Relaxed structures: Ti3Pt4Si4

In Ti3Pt4Si4, one Si atom in 12 (next to 6 Pt and 3 Ti) was replaced by Ga, As or Sn. All runs used one cell of 33 atoms, in which the atoms and the lattice relaxed.

Ti3Pt4Si4 (C2/m), relaxed in r2SCAN:
{"group": "C2/m", "cell": {"a": 7.809, "b": 12.635, "c": 3.894, "beta": 119.9}, "sites": [["Pt", "8j", 0.2072, 0.1718, 0.7072], ["Si", "4g", 0, 0.2135, 0], ["Si", "4i", 0.1793, 0.5, 0.179], ["Ti", "2a", 0, 0, 0], ["Ti", "4h", 0, 0.3848, 0.5]]}

Ti3Pt4Si4 (C2/m), relaxed in PBEsol:
{"group": "C2/m", "cell": {"a": 7.768, "b": 12.62, "c": 3.87, "beta": 119.87}, "sites": [["Pt", "8j", 0.2064, 0.1718, 0.7064], ["Si", "4g", 0, 0.2149, 0], ["Si", "4i", 0.18, 0.5, 0.1798], ["Ti", "2a", 0, 0, 0], ["Ti", "4h", 0, 0.3856, 0.5]]}

Ti3Pt4Si4 (C2/m), relaxed in r2SCAN+SOC:
{"group": "C2/m", "cell": {"a": 7.802, "b": 12.624, "c": 3.893, "beta": 119.93}, "sites": [["Pt", "8j", 0.2071, 0.172, 0.7071], ["Si", "4g", 0, 0.2134, 0], ["Si", "4i", 0.1795, 0.5, 0.1793], ["Ti", "2a", 0, 0, 0], ["Ti", "4h", 0, 0.3847, 0.5]]}

Ti3Pt4Si4 (C2/m), relaxed in HSE06:
{"group": "C2/m", "cell": {"a": 7.799, "b": 12.548, "c": 3.894, "beta": 119.95}, "sites": [["Pt", "8j", 0.2078, 0.1728, 0.7078], ["Si", "4g", 0, 0.2108, 0], ["Si", "4i", 0.1788, 0.5, 0.179], ["Ti", "2a", 0, 0, 0], ["Ti", "4h", 0, 0.3843, 0.5]]}

Ga substituting for Si (next to 6 Pt and 3 Ti) in Ti3Pt4Si4 (C2/m), 1 in 12, relaxed in r2SCAN:
33
Lattice="-1.9466 -3.397 6.3319 1.9466 3.397 6.3319 -7.7868 6.7944 0" pbc="T T T"
Ti -3.895 3.385 1.457
Pt -1.9 1.426 2.168
Pt -5.839 5.389 2.176
Si -7.784 6.785 2.719
Si -5.842 3.4 3.624
Si -1.947 3.397 3.592
Pt -3.893 2.047 4.185
Pt 0.013 1.966 4.162
Pt -7.773 4.8 4.172
Pt -3.906 4.829 4.162
Ti -1.951 0 4.875
Ti -5.84 6.794 4.886
Ti -1.947 3.397 6.221
Si -3.894 -1.218 6.327
Si -3.893 1.218 6.327
Si -0.004 1.223 6.338
Ti -5.841 3.413 6.336
Si -7.79 5.578 6.338
Si -3.889 5.571 6.338
Si -3.89 8.01 6.338
Ti -5.839 10.175 6.336
Ti -1.945 0.012 7.789
Ti -5.84 6.794 7.788
Pt -3.94 1.971 8.5
Pt 0.043 1.962 8.517
Pt -7.788 4.802 8.507
Pt -3.937 4.833 8.517
Ga -1.947 3.397 9.021
Si -5.843 3.406 9.051
Si -7.785 6.791 9.956
Pt -1.947 1.351 10.517
Pt -5.854 5.391 10.504
Ti -3.889 3.398 11.207

Ga substituting for Si (next to 6 Pt and 3 Ti) in Ti3Pt4Si4 (C2/m), 1 in 12, relaxed in PBEsol:
33
Lattice="-1.9348 -3.3804 6.3207 1.9348 3.3804 6.3207 -7.7411 6.7619 0" pbc="T T T"
Ti -3.872 3.369 1.444
Pt -1.888 1.413 2.164
Pt -5.803 5.368 2.174
Si -7.737 6.752 2.73
Si -5.807 3.384 3.603
Si -1.935 3.381 3.57
Pt -3.868 2.041 4.174
Pt 0.01 1.962 4.154
Pt -7.728 4.772 4.163
Pt -3.881 4.8 4.154
Ti -1.941 -0.001 4.876
Ti -5.806 6.762 4.887
Ti -1.935 3.381 6.224
Si -3.871 -1.217 6.315
Si -3.869 1.217 6.315
Si -0.005 1.221 6.327
Ti -5.807 3.396 6.324
Si -7.745 5.547 6.327
Si -3.866 5.541 6.327
Si -3.867 7.977 6.327
Ti -5.805 10.127 6.324
Ti -1.934 0.012 7.765
Ti -5.806 6.762 7.765
Pt -3.918 1.968 8.485
Pt 0.043 1.957 8.502
Pt -7.743 4.775 8.494
Pt -3.913 4.804 8.502
Ga -1.935 3.381 9.02
Si -5.809 3.391 9.051
Si -7.74 6.759 9.923
Pt -1.937 1.34 10.495
Pt -5.819 5.371 10.484
Ti -3.864 3.382 11.197

Ga substituting for Si (next to 6 Pt and 3 Ti) in Ti3Pt4Si4 (C2/m), 1 in 12, relaxed in HSE06:
33
Lattice="-1.9471 -3.3964 6.2844 1.9471 3.3964 6.2844 -7.7879 6.7927 0" pbc="T T T"
Ti -3.894 3.386 1.469
Pt -1.898 1.432 2.165
Pt -5.841 5.386 2.17
Si -7.784 6.786 2.663
Si -5.844 3.398 3.636
Si -1.947 3.396 3.604
Pt -3.899 2.04 4.141
Pt 0.019 1.964 4.124
Pt -7.772 4.802 4.135
Pt -3.912 4.828 4.124
Ti -1.948 0.004 4.816
Ti -5.841 6.793 4.829
Ti -1.947 3.396 6.142
Si -3.896 -1.21 6.279
Si -3.892 1.21 6.279
Si -0.004 1.216 6.292
Ti -5.843 3.406 6.29
Si -7.789 5.587 6.292
Si -3.89 5.576 6.292
Si -3.893 7.998 6.292
Ti -5.838 10.18 6.29
Ti -1.947 0.01 7.753
Ti -5.841 6.793 7.754
Pt -3.943 1.964 8.449
Pt 0.049 1.958 8.465
Pt -7.788 4.803 8.454
Pt -3.943 4.835 8.465
Si -5.844 3.403 8.947
Ga -1.947 3.396 8.907
Si -7.785 6.791 9.92
Pt -1.942 1.356 10.426
Pt -5.857 5.387 10.419
Ti -3.893 3.392 11.1

As substituting for Si (next to 6 Pt and 3 Ti) in Ti3Pt4Si4 (C2/m), 1 in 12, relaxed in r2SCAN:
33
Lattice="-1.9569 -3.3934 6.3294 1.9569 3.3934 6.3294 -7.8255 6.7856 0" pbc="T T T"
Ti -3.927 3.413 1.439
Pt -1.883 1.428 2.138
Pt -5.867 5.378 2.192
Si -7.805 6.781 2.719
Si -5.868 3.401 3.644
Si -1.956 3.393 3.584
Pt -3.891 2.025 4.156
Pt -0.017 1.983 4.169
Pt -7.822 4.795 4.175
Pt -3.895 4.803 4.169
Ti -1.948 -0.012 4.886
Ti -5.869 6.786 4.879
Si -3.921 -1.207 6.307
Si -3.905 1.206 6.307
Si 0.001 1.197 6.327
Ti -9.765 3.403 6.316
Ti -5.886 3.382 6.316
Si -7.816 5.56 6.342
Si -3.914 5.589 6.327
Si -3.922 8.011 6.342
Ti -1.956 3.393 6.384
Ti -1.942 -0.02 7.769
Ti -5.869 6.786 7.794
Pt -3.987 1.964 8.467
Pt 0.069 1.951 8.496
Pt -7.828 4.8 8.521
Pt -3.982 4.835 8.496
Si -5.89 3.397 9.048
As -1.956 3.393 8.982
Si -7.827 6.777 9.974
Pt -1.978 1.367 10.486
Pt -5.872 5.383 10.504
Ti -3.921 3.405 11.216

As substituting for Si (next to 6 Pt and 3 Ti) in Ti3Pt4Si4 (C2/m), 1 in 12, relaxed in PBEsol:
33
Lattice="-1.9451 -3.3764 6.3174 1.9451 3.3764 6.3174 -7.7778 6.7513 0" pbc="T T T"
Ti -3.9 3.387 1.435
Pt -1.869 1.415 2.138
Pt -5.833 5.356 2.186
Si -7.756 6.749 2.735
Si -5.833 3.381 3.617
Si -1.944 3.376 3.575
Pt -3.872 2.013 4.146
Pt -0.011 1.983 4.161
Pt -7.774 4.765 4.165
Pt -3.877 4.769 4.161
Ti -1.941 -0.009 4.876
Ti -5.833 6.752 4.877
Si -3.895 -1.204 6.297
Si -3.884 1.203 6.297
Si 0 1.195 6.314
Ti -9.699 3.384 6.307
Ti -5.858 3.367 6.307
Si -7.772 5.531 6.329
Si -3.888 5.557 6.314
Si -3.894 7.972 6.329
Ti -1.944 3.376 6.375
Ti -1.933 -0.011 7.752
Ti -5.833 6.752 7.769
Pt -3.964 1.96 8.456
Pt 0.072 1.952 8.477
Pt -7.779 4.771 8.504
Pt -3.961 4.8 8.477
As -1.944 3.376 8.971
Si -5.856 3.378 9.052
Si -7.778 6.746 9.935
Pt -1.961 1.362 10.463
Pt -5.837 5.362 10.483
Ti -3.893 3.385 11.193

As substituting for Si (next to 6 Pt and 3 Ti) in Ti3Pt4Si4 (C2/m), 1 in 12, relaxed in HSE06:
33
Lattice="-1.9542 -3.387 6.2916 1.9542 3.387 6.2916 -7.8134 6.772 0" pbc="T T T"
Ti -3.919 3.411 1.426
Pt -1.892 1.424 2.137
Pt -5.857 5.364 2.188
Si -7.795 6.767 2.675
Si -5.858 3.396 3.646
Si -1.953 3.386 3.578
Pt -3.885 2.014 4.12
Pt -0.019 1.976 4.131
Pt -7.812 4.789 4.137
Pt -3.887 4.796 4.131
Ti -1.942 -0.014 4.863
Ti -5.86 6.772 4.853
Ti -1.947 -3.377 6.278
Si -3.916 -1.205 6.27
Si -3.899 1.204 6.27
Si 0.002 1.195 6.289
Ti -5.867 3.376 6.278
Si -7.806 5.549 6.303
Si -3.908 5.577 6.289
Si -3.914 7.996 6.303
Ti -1.953 3.386 6.358
Ti -1.941 -0.025 7.718
Ti -5.86 6.772 7.745
Pt -3.968 1.961 8.429
Pt 0.058 1.946 8.457
Pt -7.817 4.794 8.48
Pt -3.964 4.827 8.457
As -1.953 3.386 8.916
Si -5.879 3.391 8.967
Si -7.816 6.761 9.938
Pt -1.975 1.372 10.411
Pt -5.862 5.368 10.429
Ti -3.919 3.4 11.154

Sn substituting for Si (next to 6 Pt and 3 Ti) in Ti3Pt4Si4 (C2/m), 1 in 12, relaxed in r2SCAN:
33
Lattice="-1.9624 -3.4083 6.3619 1.9624 3.4083 6.3619 -7.8687 6.8276 0" pbc="T T T"
Ti -3.952 3.394 1.453
Pt -1.809 1.461 2.145
Pt -5.898 5.413 2.203
Si -7.831 6.812 2.762
Si -1.969 3.412 3.571
Si -5.913 3.429 3.661
Pt 0.019 1.968 4.199
Pt -3.941 2.102 4.226
Pt -7.842 4.823 4.224
Pt -3.957 4.856 4.199
Ti -1.934 0.011 4.927
Ti -5.903 6.826 4.92
Ti -1.969 3.412 6.123
Si -3.924 -1.203 6.339
Si -3.939 1.21 6.339
Si 0.015 1.218 6.37
Ti -9.77 3.394 6.363
Ti -5.961 3.441 6.363
Si -7.865 5.607 6.387
Si -3.952 5.606 6.37
Si -3.941 8.044 6.387
Ti -1.948 0.021 7.815
Ti -5.903 6.826 7.829
Pt -4.091 1.955 8.507
Pt 0.139 1.93 8.56
Pt -7.87 4.83 8.565
Pt -4.077 4.894 8.56
Sn -1.969 3.412 8.968
Si -5.938 3.432 9.124
Si -7.856 6.814 10.023
Pt -1.959 1.314 10.588
Pt -5.926 5.42 10.586
Ti -3.966 3.404 11.289

Sn substituting for Si (next to 6 Pt and 3 Ti) in Ti3Pt4Si4 (C2/m), 1 in 12, relaxed in PBEsol:
33
Lattice="-1.9495 -3.39 6.3557 1.9495 3.39 6.3557 -7.8198 6.7924 0" pbc="T T T"
Ti -3.925 3.367 1.444
Pt -1.788 1.446 2.142
Pt -5.862 5.39 2.2
Si -7.777 6.777 2.789
Si -5.876 3.406 3.634
Si -1.957 3.394 3.556
Pt 0.022 1.969 4.196
Pt -3.918 2.091 4.22
Pt -7.791 4.791 4.221
Pt -3.936 4.82 4.196
Ti -1.929 0.014 4.926
Ti -5.867 6.79 4.93
Ti -1.957 3.394 6.124
Si -3.899 -1.2 6.334
Si -3.914 1.208 6.334
Si 0.01 1.219 6.363
Ti -9.701 3.375 6.36
Ti -5.931 3.426 6.36
Si -7.823 5.576 6.381
Si -3.924 5.569 6.363
Si -3.911 8.005 6.381
Ti -1.938 0.031 7.799
Ti -5.867 6.79 7.804
Pt 0.147 1.929 8.547
Pt -4.075 1.952 8.498
Pt -4.061 4.859 8.547
Pt -7.821 4.801 8.556
Sn -1.957 3.394 8.962
Si -5.906 3.413 9.145
Si -7.807 6.784 9.99
Pt -1.946 1.307 10.576
Pt -5.892 5.399 10.577
Ti -3.934 3.384 11.282

Sn substituting for Si (next to 6 Pt and 3 Ti) in Ti3Pt4Si4 (C2/m), 1 in 12, relaxed in r2SCAN+SOC:
33
Lattice="-1.9625 -3.4047 6.3561 1.9625 3.4047 6.3561 -7.8677 6.8196 0" pbc="T T T"
Ti -3.952 3.391 1.453
Pt -1.809 1.459 2.146
Pt -5.898 5.407 2.202
Si -7.829 6.804 2.758
Si -1.968 3.408 3.568
Si -5.912 3.425 3.659
Pt 0.02 1.968 4.194
Pt -3.94 2.099 4.221
Pt -7.842 4.817 4.218
Pt -3.957 4.849 4.194
Ti -1.934 0.012 4.921
Ti -5.902 6.818 4.914
Ti -1.968 3.408 6.116
Si -3.922 -1.203 6.334
Si -3.94 1.21 6.334
Si 0.015 1.217 6.364
Ti -9.769 3.39 6.357
Ti -5.96 3.436 6.357
Si -7.864 5.599 6.381
Si -3.952 5.599 6.364
Si -3.941 8.036 6.381
Ti -1.947 0.021 7.809
Ti -5.902 6.818 7.822
Pt -4.09 1.952 8.502
Pt 0.139 1.929 8.553
Pt -7.869 4.824 8.558
Pt -4.076 4.888 8.553
Sn -1.968 3.408 8.957
Si -5.938 3.427 9.114
Si -7.855 6.806 10.015
Pt -1.959 1.312 10.578
Pt -5.925 5.414 10.574
Ti -3.965 3.399 11.277

Sn substituting for Si (next to 6 Pt and 3 Ti) in Ti3Pt4Si4 (C2/m), 1 in 12, relaxed in HSE06:
33
Lattice="-1.9634 -3.4073 6.3117 1.9634 3.4073 6.3117 -7.8672 6.8221 0" pbc="T T T"
Ti -3.953 3.403 1.45
Pt -1.825 1.464 2.144
Pt -5.897 5.404 2.199
Si -7.833 6.805 2.695
Si -1.968 3.41 3.566
Si -5.911 3.43 3.678
Pt 0.016 1.962 4.152
Pt -3.935 2.094 4.169
Pt -7.843 4.823 4.181
Pt -3.951 4.858 4.152
Ti -1.925 0.009 4.877
Ti -5.902 6.821 4.868
Ti -1.968 3.41 6.065
Si -3.925 -1.201 6.284
Si -3.938 1.206 6.284
Si 0.017 1.213 6.323
Ti -9.801 3.395 6.313
Ti -5.929 3.432 6.313
Si -7.855 5.609 6.338
Si -3.952 5.606 6.323
Si -3.948 8.033 6.338
Ti -1.947 0.009 7.761
Ti -5.902 6.821 7.789
Pt -4.074 1.949 8.455
Pt 0.126 1.921 8.513
Pt -7.869 4.831 8.51
Pt -4.062 4.899 8.513
Sn -1.968 3.41 8.875
Si -5.933 3.43 9.007
Si -7.855 6.804 9.989
Pt -1.965 1.319 10.481
Pt -5.924 5.411 10.493
Ti -3.974 3.403 11.189
